Relaxed structures from a DFT study of C (Fd-3m); in biaxial tension in (110)

They can include metastable forms, forms that only their symmetry keeps from distorting, and reference structures, such as a clean host or a free molecule. Many lattices were held, and may come from another functional.

The crystal (C), relaxed in r2SCAN with its biaxial tensile strain held at 0.8% and its other strains free:
{"group": "Imma", "cell": {"a": 2.514, "b": 2.536, "c": 3.587}, "sites": [["C", "4e", 0, 0.25, 0.875]]}

The crystal (C), relaxed in r2SCAN with its biaxial tensile strain held at 2% and its other strains free:
{"group": "Imma", "cell": {"a": 2.511, "b": 2.567, "c": 3.63}, "sites": [["C", "4e", 0, 0.25, 0.875]]}

The crystal (C), relaxed in r2SCAN with its biaxial tensile strain held at 4% and its other strains free:
{"group": "Imma", "cell": {"a": 2.507, "b": 2.617, "c": 3.701}, "sites": [["C", "4e", 0, 0.25, 0.8747]]}

The crystal (C), relaxed in r2SCAN with its biaxial tensile strain held at 6% and its other strains free:
{"group": "Imma", "cell": {"a": 2.504, "b": 2.667, "c": 3.772}, "sites": [["C", "4e", 0, 0.25, 0.874]]}

The crystal (C), relaxed in r2SCAN with its biaxial tensile strain held at 8% and its other strains free:
{"group": "Imma", "cell": {"a": 2.502, "b": 2.717, "c": 3.843}, "sites": [["C", "4e", 0, 0.25, 0.873]]}

The crystal (C), relaxed in r2SCAN with its biaxial tensile strain held at 10% and its other strains free:
{"group": "Imma", "cell": {"a": 2.499, "b": 2.768, "c": 3.914}, "sites": [["C", "4e", 0, 0.25, 0.8716]]}

The crystal (C), relaxed in r2SCAN with its biaxial tensile strain held at 12% and its other strains free:
{"group": "Imma", "cell": {"a": 2.497, "b": 2.818, "c": 3.985}, "sites": [["C", "4e", 0, 0.25, 0.8698]]}

The crystal (C), relaxed in r2SCAN with its biaxial tensile strain held at 14% and its other strains free:
{"group": "Imma", "cell": {"a": 2.495, "b": 2.868, "c": 4.057}, "sites": [["C", "4e", 0, 0.25, 0.8675]]}

The crystal (C), relaxed in r2SCAN with its biaxial tensile strain held at 18% and its other strains free:
{"group": "Imma", "cell": {"a": 2.487, "b": 2.969, "c": 4.199}, "sites": [["C", "4e", 0, 0.25, 0.861]]}

The crystal (C), relaxed in r2SCAN with its biaxial tensile strain held at 20% and its other strains free:
{"group": "Imma", "cell": {"a": 2.477, "b": 3.019, "c": 4.27}, "sites": [["C", "4e", 0, 0.25, 0.6452]]}

The crystal (C), relaxed in r2SCAN with its biaxial tensile strain held at 16% and its other strains free:
{"group": "Imma", "cell": {"a": 2.491, "b": 2.919, "c": 4.128}, "sites": [["C", "4e", 0, 0.25, 0.8645]]}

The crystal (C), relaxed in PBEsol with its biaxial tensile strain held at 0.8% and its other strains free:
{"group": "Imma", "cell": {"a": 2.511, "b": 2.533, "c": 3.583}, "sites": [["C", "4e", 0, 0.25, 0.8751]]}

The crystal (C), relaxed in PBEsol with its biaxial tensile strain held at 2% and its other strains free:
{"group": "Imma", "cell": {"a": 2.507, "b": 2.564, "c": 3.625}, "sites": [["C", "4e", 0, 0.25, 0.8752]]}

The crystal (C), relaxed in PBEsol with its biaxial tensile strain held at 4% and its other strains free:
{"group": "Imma", "cell": {"a": 2.502, "b": 2.614, "c": 3.697}, "sites": [["C", "4e", 0, 0.25, 0.875]]}

The crystal (C), relaxed in PBEsol with its biaxial tensile strain held at 6% and its other strains free:
{"group": "Imma", "cell": {"a": 2.498, "b": 2.664, "c": 3.768}, "sites": [["C", "4e", 0, 0.25, 0.6256]]}

The crystal (C), relaxed in PBEsol with its biaxial tensile strain held at 8% and its other strains free:
{"group": "Imma", "cell": {"a": 2.495, "b": 2.714, "c": 3.839}, "sites": [["C", "4e", 0, 0.25, 0.6265]]}

The crystal (C), relaxed in PBEsol with its biaxial tensile strain held at 10% and its other strains free:
{"group": "Imma", "cell": {"a": 2.493, "b": 2.765, "c": 3.91}, "sites": [["C", "4e", 0, 0.25, 0.8722]]}

The crystal (C), relaxed in PBEsol with its biaxial tensile strain held at 12% and its other strains free:
{"group": "Imma", "cell": {"a": 2.491, "b": 2.815, "c": 3.981}, "sites": [["C", "4e", 0, 0.25, 0.6295]]}

The crystal (C), relaxed in PBEsol with its biaxial tensile strain held at 14% and its other strains free:
{"group": "Imma", "cell": {"a": 2.488, "b": 2.865, "c": 4.052}, "sites": [["C", "4e", 0, 0.25, 0.6317]]}

The crystal (C), relaxed in PBEsol with its biaxial tensile strain held at 18% and its other strains free:
{"group": "Imma", "cell": {"a": 2.482, "b": 2.966, "c": 4.194}, "sites": [["C", "4e", 0, 0.25, 0.8622]]}

The crystal (C), relaxed in PBEsol with its biaxial tensile strain held at 20% and its other strains free:
{"group": "Imma", "cell": {"a": 2.475, "b": 3.016, "c": 4.265}, "sites": [["C", "4e", 0, 0.25, 0.8571]]}

The crystal (C), relaxed in PBEsol with its biaxial tensile strain held at 16% and its other strains free:
{"group": "Imma", "cell": {"a": 2.485, "b": 2.915, "c": 4.123}, "sites": [["C", "4e", 0, 0.25, 0.8655]]}

The crystal (C), relaxed in RPBE with its biaxial tensile strain held at 0.8% and its other strains free:
{"group": "Imma", "cell": {"a": 2.535, "b": 2.557, "c": 3.617}, "sites": [["C", "4e", 0, 0.25, 0.8751]]}

The crystal (C), relaxed in RPBE with its biaxial tensile strain held at 2% and its other strains free:
{"group": "Imma", "cell": {"a": 2.532, "b": 2.588, "c": 3.66}, "sites": [["C", "4e", 0, 0.25, 0.875]]}

The crystal (C), relaxed in RPBE with its biaxial tensile strain held at 4% and its other strains free:
{"group": "Imma", "cell": {"a": 2.527, "b": 2.639, "c": 3.732}, "sites": [["C", "4e", 0, 0.25, 0.8747]]}

The crystal (C), relaxed in RPBE with its biaxial tensile strain held at 6% and its other strains free:
{"group": "Imma", "cell": {"a": 2.524, "b": 2.689, "c": 3.803}, "sites": [["C", "4e", 0, 0.25, 0.626]]}

The crystal (C), relaxed in RPBE with its biaxial tensile strain held at 8% and its other strains free:
{"group": "Imma", "cell": {"a": 2.522, "b": 2.74, "c": 3.875}, "sites": [["C", "4e", 0, 0.25, 0.873]]}

The crystal (C), relaxed in RPBE with its biaxial tensile strain held at 10% and its other strains free:
{"group": "Imma", "cell": {"a": 2.52, "b": 2.791, "c": 3.947}, "sites": [["C", "4e", 0, 0.25, 0.6284]]}

The crystal (C), relaxed in RPBE with its biaxial tensile strain held at 12% and its other strains free:
{"group": "Imma", "cell": {"a": 2.518, "b": 2.842, "c": 4.019}, "sites": [["C", "4e", 0, 0.25, 0.8697]]}

The crystal (C), relaxed in RPBE with its biaxial tensile strain held at 14% and its other strains free:
{"group": "Imma", "cell": {"a": 2.515, "b": 2.892, "c": 4.09}, "sites": [["C", "4e", 0, 0.25, 0.6326]]}

The crystal (C), relaxed in RPBE with its biaxial tensile strain held at 18% and its other strains free:
{"group": "Imma", "cell": {"a": 2.507, "b": 2.994, "c": 4.234}, "sites": [["C", "4e", 0, 0.25, 0.6393]]}

The crystal (C), relaxed in RPBE with its biaxial tensile strain held at 20% and its other strains free:
{"group": "Imma", "cell": {"a": 2.496, "b": 3.045, "c": 4.306}, "sites": [["C", "4e", 0, 0.25, 0.854]]}

The crystal (C), relaxed in RPBE with its biaxial tensile strain held at 16% and its other strains free:
{"group": "Imma", "cell": {"a": 2.511, "b": 2.943, "c": 4.162}, "sites": [["C", "4e", 0, 0.25, 0.6358]]}
